Relaxed structures: I4/mmm Ba4As2O(001) on P-4m2 InGaP2(001) [zincblende (100)]

5 cells of Ba4As2O(001) on 8 of InGaP2(001), with [120] along [110]; the film is strained by −1.9% and −1.9% in the plane and +1.3% along its normal. The learned potential PET-MAD placed the film on the substrate, for up to three pairs of terminations. DFT then relaxed up to 6 Å on each side of the interface, with the rest of the substrate held and the rest of the film rigid, and the same atoms of each slab alone.

The interface (30 As, 60 Ba, 32 Ga, 32 In, 15 O and 64 P atoms), relaxed in r2SCAN+rVV10:
233
Lattice="7.9693 7.9693 0 -7.9693 7.9693 0 0 0 60.48" pbc="T T F"
Ga 1.993 1.992 6.763
P -1.991 3.791 6.849
P 1.992 4.178 6.849
Ga -1.991 5.976 6.763
Ga 5.978 5.976 6.763
P -5.975 7.776 6.849
P 1.994 7.776 6.849
P -1.993 8.162 6.849
P 5.976 8.162 6.849
Ga 1.993 9.961 6.763
P -1.991 11.761 6.849
P 1.992 12.147 6.849
In -0.001 3.982 8.489
In 3.984 3.983 8.487
In -3.985 7.967 8.489
In -0.001 7.968 8.487
In 3.984 7.967 8.489
In 7.969 7.967 8.487
In -0.001 11.951 8.489
In 3.984 11.952 8.487
P -0.002 1.989 10.048
P -3.987 5.973 10.048
P 0.003 5.975 10.048
P 3.982 5.973 10.048
P -3.982 9.96 10.048
P -0.002 9.958 10.048
P 3.987 9.96 10.048
P 0.003 13.944 10.048
Ga -1.992 1.992 11.345
Ga 1.992 1.992 11.345
Ga -5.977 5.977 11.345
Ga -1.992 5.977 11.345
Ga 1.992 5.977 11.345
Ga 5.977 5.977 11.345
Ga -1.992 9.962 11.345
Ga 1.992 9.962 11.345
P -1.992 3.985 12.652
P 1.992 3.985 12.652
P -5.977 7.969 12.652
P -1.992 7.969 12.652
P 1.992 7.969 12.652
P 5.977 7.969 12.652
P -1.992 11.954 12.652
P 1.992 11.954 12.652
In 0 0 14.2
In -3.985 3.985 14.2
In 0 3.985 14.2
In 3.985 3.985 14.2
In -3.985 7.969 14.2
In 0 7.969 14.2
In 3.985 7.969 14.2
In 0 11.954 14.2
P 0 1.992 15.748
P -3.985 5.977 15.748
P 0 5.977 15.748
P 3.985 5.977 15.748
P -3.985 9.962 15.748
P 0 9.962 15.748
P 3.985 9.962 15.748
P 0 13.946 15.748
Ga -1.992 1.992 17.054
Ga 1.992 1.992 17.054
Ga -5.977 5.977 17.054
Ga -1.992 5.977 17.054
Ga 1.992 5.977 17.054
Ga 5.977 5.977 17.054
Ga -1.992 9.962 17.054
Ga 1.992 9.962 17.054
P -1.992 3.985 18.361
P 1.992 3.985 18.361
P -5.977 7.969 18.361
P -1.992 7.969 18.361
P 1.992 7.969 18.361
P 5.977 7.969 18.361
P -1.992 11.954 18.361
P 1.992 11.954 18.361
In 0 0 19.909
In -3.985 3.985 19.909
In 0 3.985 19.909
In 3.985 3.985 19.909
In -3.985 7.969 19.909
In 0 7.969 19.909
In 3.985 7.969 19.909
In 0 11.954 19.909
P 0 1.992 21.457
P -3.985 5.977 21.457
P 0 5.977 21.457
P 3.985 5.977 21.457
P -3.985 9.962 21.457
P 0 9.962 21.457
P 3.985 9.962 21.457
P 0 13.946 21.457
Ga -1.992 1.992 22.764
Ga 1.992 1.992 22.764
Ga -5.977 5.977 22.764
Ga -1.992 5.977 22.764
Ga 1.992 5.977 22.764
Ga 5.977 5.977 22.764
Ga -1.992 9.962 22.764
Ga 1.992 9.962 22.764
P -1.927 7.962 24.039
P 2.038 7.96 24.041
P 5.973 7.977 24.041
P -2.092 11.944 24.028
P -1.888 3.978 24.067
P 1.959 3.959 24.113
P -6.012 8.006 24.107
P 1.915 11.965 24.112
In 4.059 11.728 25.497
In 4.016 7.89 25.622
In -3.909 7.958 25.555
In 0.076 7.964 25.599
In -0.205 11.874 25.632
In -0.096 0.219 25.673
In -4.021 11.828 25.679
In 0.041 4.008 25.805
Ga 2.132 13.709 26.605
P -3.697 5.846 27.104
P 3.544 9.866 27.144
P 0.018 13.998 27.127
P 4.322 5.873 27.188
P -0.07 9.909 27.185
P 0.188 6.099 27.285
P -4.1 9.811 27.288
P -0.317 2.091 27.51
Ga 2.324 6.38 28.237
Ga -2.566 2.615 28.275
Ga -2 9.236 28.256
Ba 6.097 7.539 29.322
Ba -5.454 7.687 29.346
Ba 1.557 10.26 29.745
Ba -3.687 11.703 29.89
Ba -0.251 4.679 29.957
As -3.16 3.262 30.518
As -2.041 8.49 30.519
As 2.723 6.802 30.573
As -0.27 13.152 30.835
As 1.505 2.166 31.001
Ba -2.744 5.927 32.903
Ba -7.414 7.614 33.031
Ba -1.065 10.779 33.004
Ba 0.448 7.612 33.077
Ba 3.755 9.155 33.063
Ba -0.985 2.731 33.18
Ba 5.392 5.987 33.18
Ba -4.243 9.182 33.219
Ba 2.035 12.409 33.162
Ba 2.123 4.441 33.254
O -0.351 5.22 33.257
O 1.373 9.965 33.342
O -3.435 11.595 33.402
O -5.035 6.772 33.52
O 6.106 8.361 33.565
As 1.336 2.012 35.454
As -3.446 3.606 35.454
As 2.929 6.794 35.454
As -1.852 8.388 35.454
As -0.258 13.169 35.454
Ba -0.26 5.201 36.135
Ba -5.042 6.794 36.135
Ba 6.115 8.388 36.135
Ba 1.334 9.982 36.135
Ba -3.448 11.576 36.135
Ba 1.332 2.013 38.74
Ba -3.449 3.607 38.74
Ba 2.926 6.795 38.74
Ba -1.856 8.388 38.74
Ba -0.262 13.17 38.74
As -0.261 5.197 39.42
As -5.043 6.791 39.42
As 6.114 8.385 39.42
As 1.333 9.979 39.42
As -3.449 11.573 39.42
O 1.333 2.012 41.8
Ba -1.058 2.809 41.803
O -3.449 3.606 41.8
Ba 2.13 4.403 41.802
Ba -2.652 5.997 41.802
Ba 5.317 5.996 41.803
O 2.927 6.794 41.8
Ba -7.433 7.591 41.802
Ba 0.536 7.59 41.803
O -1.855 8.388 41.8
Ba -4.246 9.184 41.803
Ba 3.724 9.185 41.802
Ba -1.058 10.778 41.802
Ba 2.13 12.372 41.803
O -0.261 13.169 41.8
As -0.258 5.2 44.184
As -5.04 6.794 44.184
As 6.117 8.388 44.184
As 1.336 9.982 44.184
As -3.446 11.575 44.184
Ba 1.334 2.013 44.865
Ba -3.448 3.607 44.865
Ba 2.928 6.794 44.865
Ba -1.854 8.388 44.865
Ba -0.26 13.17 44.865
Ba -0.262 5.201 47.47
Ba -5.043 6.795 47.47
Ba 6.114 8.388 47.47
Ba 1.332 9.982 47.47
Ba -3.449 11.576 47.47
As 1.333 2.01 48.15
As -3.449 3.603 48.15
As 2.926 6.791 48.15
As -1.855 8.385 48.15
As -0.261 13.167 48.15
Ba -1.06 2.814 50.684
Ba 2.129 4.405 50.69
Ba -2.653 5.999 50.69
Ba 5.315 6.001 50.684
Ba -7.434 7.593 50.69
Ba 0.534 7.595 50.684
Ba -4.248 9.189 50.684
Ba 3.723 9.187 50.69
Ba -1.059 10.781 50.69
Ba 2.127 12.377 50.684
O -0.257 5.204 51.151
O -5.039 6.798 51.151
O 6.118 8.392 51.151
O 1.337 9.986 51.151
O -3.445 11.58 51.151
As 1.334 2.011 52.96
As -3.448 3.605 52.96
As 2.927 6.793 52.96
As -1.854 8.387 52.96
As -0.26 13.168 52.96
Ba -0.259 5.212 53.718
Ba -5.04 6.806 53.718
Ba 6.117 8.4 53.718
Ba 1.335 9.994 53.718
Ba -3.446 11.588 53.718

The strained slab of I4/mmm Ba4As2O(001) alone (30 As, 60 Ba and 15 O atoms), relaxed in r2SCAN+rVV10:
105
Lattice="7.9693 7.9693 0 -7.9693 7.9693 0 0 0 38.4" pbc="T T F"
Ba -0.26 5.198 7.334
Ba -5.042 6.792 7.334
Ba 6.116 8.386 7.334
Ba 1.334 9.98 7.334
Ba -3.448 11.574 7.334
As 1.332 2.002 8.039
As -3.45 3.596 8.039
As 2.925 6.784 8.039
As -1.856 8.378 8.039
As -0.262 13.159 8.039
O -0.261 5.193 9.881
O -5.042 6.787 9.881
O 6.115 8.381 9.881
O 1.333 9.975 9.881
O -3.449 11.568 9.881
Ba -1.062 2.803 10.318
Ba 2.128 4.394 10.315
Ba -2.654 5.988 10.315
Ba 5.314 5.99 10.318
Ba -7.436 7.582 10.315
Ba 0.532 7.584 10.318
Ba -4.249 9.178 10.318
Ba 3.721 9.176 10.315
Ba -1.06 10.77 10.315
Ba 2.126 12.366 10.318
As 1.331 2.001 12.848
As -3.451 3.595 12.848
As 2.925 6.782 12.848
As -1.857 8.376 12.848
As -0.263 13.158 12.848
Ba -0.265 5.189 13.529
Ba -5.046 6.783 13.529
Ba 6.111 8.377 13.529
Ba 1.329 9.971 13.529
Ba -3.453 11.565 13.529
Ba 1.328 2.002 16.134
Ba -3.454 3.595 16.134
Ba 2.921 6.783 16.134
Ba -1.86 8.377 16.134
Ba -0.266 13.159 16.134
As -0.266 5.186 16.814
As -5.047 6.78 16.814
As 6.109 8.374 16.814
As 1.328 9.967 16.814
As -3.454 11.561 16.814
O 1.329 2.001 19.194
Ba -1.063 2.797 19.198
O -3.453 3.595 19.194
Ba 2.125 4.392 19.197
Ba -2.656 5.986 19.197
Ba 5.313 5.985 19.198
O 2.922 6.783 19.194
Ba -7.438 7.579 19.197
Ba 0.531 7.579 19.198
O -1.859 8.377 19.194
Ba -4.251 9.173 19.198
Ba 3.719 9.173 19.197
Ba -1.063 10.767 19.197
Ba 2.125 12.361 19.198
O -0.265 13.158 19.194
As -0.263 5.189 21.578
As -5.045 6.782 21.578
As 6.113 8.376 21.578
As 1.331 9.97 21.578
As -3.451 11.564 21.578
Ba 1.329 2.001 22.259
Ba -3.453 3.595 22.259
Ba 2.923 6.783 22.259
Ba -1.859 8.377 22.259
Ba -0.265 13.159 22.259
Ba -0.266 5.189 24.864
Ba -5.048 6.783 24.864
Ba 6.109 8.377 24.864
Ba 1.328 9.971 24.864
Ba -3.454 11.565 24.864
As 1.328 1.998 25.545
As -3.454 3.592 25.545
As 2.922 6.78 25.545
As -1.86 8.374 25.545
As -0.266 13.155 25.545
Ba -1.065 2.802 28.078
Ba 2.124 4.394 28.084
Ba -2.658 5.988 28.084
Ba 5.311 5.99 28.078
Ba -7.439 7.582 28.084
Ba 0.529 7.584 28.078
Ba -4.253 9.178 28.078
Ba 3.718 9.176 28.084
Ba -1.064 10.769 28.084
Ba 2.123 12.365 28.078
O -0.262 5.193 28.545
O -5.043 6.787 28.545
O 6.114 8.381 28.545
O 1.332 9.975 28.545
O -3.45 11.569 28.545
As 1.329 2 30.354
As -3.453 3.594 30.354
As 2.923 6.782 30.354
As -1.859 8.376 30.354
As -0.265 13.157 30.354
Ba -0.263 5.201 31.112
Ba -5.045 6.795 31.112
Ba 6.112 8.389 31.112
Ba 1.331 9.982 31.112
Ba -3.451 11.576 31.112

The interface (30 As, 60 Ba, 32 Ga, 32 In, 15 O and 64 P atoms), relaxed in r2SCAN+rVV10:
233
Lattice="7.9693 7.9693 0 -7.9693 7.9693 0 0 0 60.48" pbc="T T F"
In -0.005 0.008 6.777
In -3.99 3.993 6.777
In 3.98 3.993 6.777
In -0.005 7.977 6.777
P -0.003 2.363 7.113
P -0.003 5.621 7.114
P -3.988 6.348 7.113
P 3.982 6.348 7.113
P -3.988 9.605 7.114
P 3.982 9.605 7.114
P -0.003 10.333 7.113
P -0.003 13.59 7.114
Ga 1.988 1.993 8.505
Ga -1.997 5.978 8.505
Ga 1.987 5.978 8.504
Ga 5.973 5.978 8.505
Ga -1.998 9.963 8.504
Ga 1.988 9.963 8.505
Ga 5.971 9.963 8.504
Ga 1.987 13.947 8.504
P -2.006 3.985 9.837
P 2.007 3.985 9.837
P -5.991 7.969 9.837
P -1.978 7.97 9.837
P 1.979 7.969 9.837
P 5.991 7.97 9.837
P -2.006 11.954 9.837
P 2.007 11.954 9.837
In 0 0 11.384
In -3.985 3.985 11.384
In 0 3.985 11.384
In 3.985 3.985 11.384
In -3.985 7.969 11.384
In 0 7.969 11.384
In 3.985 7.969 11.384
In 0 11.954 11.384
P 0 1.992 12.932
P -3.985 5.977 12.932
P 0 5.977 12.932
P 3.985 5.977 12.932
P -3.985 9.962 12.932
P 0 9.962 12.932
P 3.985 9.962 12.932
P 0 13.946 12.932
Ga -1.992 1.992 14.238
Ga 1.992 1.992 14.238
Ga -5.977 5.977 14.238
Ga -1.992 5.977 14.238
Ga 1.992 5.977 14.238
Ga 5.977 5.977 14.238
Ga -1.992 9.962 14.238
Ga 1.992 9.962 14.238
P -1.992 3.985 15.545
P 1.992 3.985 15.545
P -5.977 7.969 15.545
P -1.992 7.969 15.545
P 1.992 7.969 15.545
P 5.977 7.969 15.545
P -1.992 11.954 15.545
P 1.992 11.954 15.545
In 0 0 17.093
In -3.985 3.985 17.093
In 0 3.985 17.093
In 3.985 3.985 17.093
In -3.985 7.969 17.093
In 0 7.969 17.093
In 3.985 7.969 17.093
In 0 11.954 17.093
P 0 1.992 18.641
P -3.985 5.977 18.641
P 0 5.977 18.641
P 3.985 5.977 18.641
P -3.985 9.962 18.641
P 0 9.962 18.641
P 3.985 9.962 18.641
P 0 13.946 18.641
Ga -1.992 1.992 19.948
Ga 1.992 1.992 19.948
Ga -5.977 5.977 19.948
Ga -1.992 5.977 19.948
Ga 1.992 5.977 19.948
Ga 5.977 5.977 19.948
Ga -1.992 9.962 19.948
Ga 1.992 9.962 19.948
P -1.992 3.985 21.254
P 1.992 3.985 21.254
P -5.977 7.969 21.254
P -1.992 7.969 21.254
P 1.992 7.969 21.254
P 5.977 7.969 21.254
P -1.992 11.954 21.254
P 1.992 11.954 21.254
In 0 0 22.802
In -3.985 3.985 22.802
In 0 3.985 22.802
In 3.985 3.985 22.802
In -3.985 7.969 22.802
In 0 7.969 22.802
In 3.985 7.969 22.802
In 0 11.954 22.802
P 0.14 2.018 24.304
P -4.146 5.987 24.309
P 4.13 9.963 24.296
P -0.126 13.919 24.306
P -0.087 5.988 24.385
P 3.904 5.962 24.405
P 0.085 9.95 24.395
P -3.925 9.966 24.433
Ga -1.814 1.911 25.571
Ga -2.191 5.776 25.59
Ga 2.196 10.164 25.601
Ga 1.812 14.063 25.608
Ga 2.027 2.168 25.739
Ga 1.914 6.139 25.743
Ga -2.058 13.751 25.686
Ga -1.92 9.807 25.76
P 6.305 7.844 26.793
P -2.33 3.748 26.956
P -6.291 8.104 26.97
P 2.275 12.209 27.025
P 1.9 4.26 27.2
P -1.923 7.549 27.163
P 1.997 8.351 27.155
P -1.875 11.681 27.229
In -0.517 5.03 28.103
In -4.312 7.169 28.142
In 0.538 10.713 28.114
In 4.418 8.604 28.159
Ba -0.25 14.092 28.893
Ba 1.106 2.135 29.496
Ba -2.352 9.645 29.601
Ba 2.37 6.252 29.669
Ba 4.012 11.854 29.772
As -5.303 7.018 30.602
As 5.407 8.647 30.594
As -0.669 5.217 30.703
As 0.727 10.417 30.699
As -4.235 11.696 30.977
Ba 0.001 7.83 32.945
Ba 4.737 6.167 32.989
Ba -0.076 15.766 33.044
Ba -1.615 2.987 33.072
Ba -3.114 6.226 33.096
Ba 3.131 9.402 33.106
Ba 1.573 12.644 33.084
Ba -4.792 9.353 33.155
Ba -1.651 11.06 33.174
Ba 1.556 4.563 33.269
O 2.365 7.004 33.419
O 3.969 11.81 33.35
O 0.742 2.135 33.508
O -2.343 8.619 33.479
O -0.81 13.437 33.55
As -0.819 5.411 35.436
As -5.6 7.005 35.436
As 5.557 8.599 35.436
As 0.775 10.193 35.436
As -4.006 11.787 35.436
Ba 0.774 2.224 36.117
Ba 2.367 7.006 36.117
Ba -2.414 8.599 36.117
Ba 3.961 11.787 36.117
Ba -0.82 13.381 36.117
Ba -0.822 5.412 38.722
Ba -5.603 7.006 38.722
Ba 5.554 8.6 38.722
Ba 0.772 10.193 38.722
Ba -4.01 11.787 38.722
As 0.772 2.221 39.403
As 2.366 7.002 39.403
As -2.415 8.596 39.403
As 3.96 11.784 39.403
As -0.822 13.378 39.403
Ba -1.618 3.02 41.785
Ba 1.569 4.614 41.786
O -0.821 5.411 41.783
Ba -3.212 6.208 41.786
Ba 4.757 6.208 41.785
O -5.603 7.005 41.783
Ba -0.024 7.802 41.785
O 5.554 8.599 41.783
Ba -4.806 9.396 41.785
Ba 3.163 9.395 41.786
O 0.773 10.193 41.783
Ba -1.618 10.989 41.786
O -4.009 11.787 41.783
Ba 1.57 12.584 41.785
Ba -0.025 15.771 41.786
As 0.775 2.223 44.166
As 2.369 7.005 44.166
As -2.412 8.599 44.166
As 3.963 11.787 44.166
As -0.819 13.38 44.166
Ba -0.82 5.412 44.847
Ba -5.602 7.006 44.847
Ba 5.555 8.599 44.847
Ba 0.774 10.193 44.847
Ba -4.008 11.787 44.847
Ba 0.772 2.224 47.453
Ba 2.366 7.006 47.453
Ba -2.416 8.6 47.453
Ba 3.96 11.787 47.453
Ba -0.822 13.381 47.453
As -0.822 5.409 48.133
As -5.603 7.002 48.133
As 5.554 8.596 48.133
As 0.772 10.19 48.133
As -4.009 11.784 48.133
Ba -1.619 3.023 50.672
Ba 1.567 4.619 50.667
Ba -3.214 6.213 50.667
Ba 4.756 6.21 50.672
Ba -0.025 7.804 50.672
Ba -4.807 9.398 50.672
Ba 3.161 9.4 50.667
Ba -1.621 10.994 50.667
Ba 1.569 12.586 50.672
Ba -0.027 15.776 50.667
O 0.776 2.228 51.133
O 2.37 7.01 51.133
O -2.411 8.603 51.133
O 3.964 11.791 51.133
O -0.817 13.385 51.133
As -0.821 5.41 52.942
As -5.602 7.004 52.942
As 5.555 8.598 52.942
As 0.773 10.192 52.942
As -4.008 11.786 52.942
Ba 0.775 2.236 53.7
Ba 2.369 7.017 53.7
Ba -2.413 8.611 53.7
Ba 3.963 11.799 53.7
Ba -0.819 13.393 53.7
